Relaxed point defects in Ca3In2O6 (Pmc21)

Each is one defect in a periodic cell, named by the atoms that it adds and removes. Nearby atoms may have rearranged, and its site needn't be the most stable one. Unless it was free, the lattice is the bulk crystal's, which may come from another functional.

Cu in place of one In atom (Ca36CuIn23O72, charge +1, atomic moments summing to 0.9 μB), loosely relaxed in r2SCAN:
132
Lattice="9.6607 0 0 0 10.9157 0 0 0 16.5935" pbc="T T T"
Ca 6.445 1.194 0.02
Ca 1.615 6.713 0.002
Ca 4.831 6.713 -0.001
Ca 8.057 6.708 0.002
O 1.614 2.74 0.824
O 4.834 2.743 0.82
O 8.058 2.743 0.814
O 0.007 8.152 0.976
O 3.221 8.151 0.983
O 6.446 8.155 0.97
In 6.445 4.186 1.443
In 0.004 4.181 1.454
In 3.224 4.183 1.455
In 8.061 9.55 1.556
In 1.614 9.556 1.559
In 4.832 9.55 1.551
O 1.614 5.578 1.986
O 4.838 5.578 1.983
O 8.053 5.576 1.984
O 0.013 0.034 2.343
O 3.22 0.034 2.341
O 6.446 0.029 2.326
Ca 1.617 1.672 3.144
Ca 4.836 1.678 3.11
Ca 8.06 1.675 3.107
Ca 0.007 6.871 3.194
Ca 3.223 6.874 3.195
Ca 6.447 6.869 3.203
O 0.009 3.231 3.418
O 3.226 3.232 3.418
O 6.45 3.23 3.41
O 1.614 8.674 3.567
O 4.832 8.661 3.552
O 8.062 8.659 3.556
In 6.446 9.864 4.533
In 0.003 9.862 4.563
In 3.231 9.867 4.556
O 1.619 5.814 4.846
O 4.842 5.804 4.844
O 8.062 5.804 4.848
O 4.838 0.374 5.015
O 8.058 0.373 5.014
O 1.619 0.371 5.103
In 0.014 4.379 5.172
In 3.228 4.384 5.17
In 6.453 4.374 5.163
O 1.621 3.225 6.182
O 4.842 3.226 6.184
O 8.07 3.221 6.191
O 6.451 8.738 6.286
O 0.017 8.781 6.346
O 3.226 8.763 6.324
Ca 6.455 1.429 6.544
Ca 0.002 1.447 6.579
Ca 3.247 1.469 6.582
Ca 1.617 7.209 6.701
Ca 4.837 7.21 6.682
Ca 8.07 7.215 6.689
O 0.011 5.783 7.729
O 3.233 5.793 7.723
O 6.462 5.794 7.731
O 4.835 0.428 7.964
O 8.062 0.433 7.969
O 1.621 0.566 8.178
Ca 1.628 4.191 8.295
Ca 4.853 4.231 8.276
Ca 8.058 4.221 8.278
Ca 3.215 9.742 8.342
Ca 6.446 9.714 8.311
Ca 0.006 9.742 8.386
O 1.62 8.185 9.147
O 4.83 8.193 9.16
O 8.056 8.173 9.157
O 0.18 2.602 9.322
O 3.203 2.738 9.253
O 6.469 2.765 9.251
In 4.838 1.376 9.837
In 0.014 6.72 9.762
In 3.224 6.727 9.754
In 6.452 6.718 9.764
In 8.065 1.343 9.86
Cu 1.628 1.372 9.873
O 1.619 5.318 10.28
O 4.834 5.318 10.277
O 8.077 5.298 10.279
O 3.052 0.122 10.534
O 6.415 10.867 10.624
O 9.645 10.868 10.644
Ca 1.598 9.229 11.41
Ca 4.855 9.171 11.429
Ca 8.039 9.186 11.437
Ca 0.016 4.034 11.525
Ca 3.229 4.048 11.493
Ca 6.453 4.051 11.517
O 1.609 2.166 11.623
O 6.439 7.639 11.735
O 0.006 7.665 11.722
O 3.214 7.679 11.714
O 8.048 2.249 11.817
O 4.823 2.251 11.813
In 6.425 1.044 12.826
In 9.641 1.014 12.787
In 3.203 1.051 12.8
O 1.614 5.077 13.12
O 4.829 5.103 13.132
O 8.056 5.1 13.135
O 1.605 10.55 13.284
O 4.79 10.545 13.252
O 8.03 10.534 13.293
In 0.004 6.523 13.491
In 3.223 6.526 13.48
In 6.444 6.511 13.528
O 0.026 2.185 14.503
O 3.2 2.19 14.526
O 1.616 7.677 14.469
O 4.831 7.695 14.472
O 8.057 7.69 14.478
O 6.438 2.167 14.57
Ca 3.219 9.48 14.843
Ca 0.004 9.468 14.863
Ca 6.448 9.473 14.868
Ca 1.613 3.735 15.005
Ca 4.83 3.714 14.982
Ca 8.055 3.707 14.981
O 0.002 5.13 15.999
O 3.226 5.13 16.003
O 6.443 5.14 15.977
O 1.615 10.49 16.25
O 4.83 10.492 16.244
O 8.062 10.491 16.253
Ca 0.009 1.204 16.579
Ca 3.222 1.203 16.591
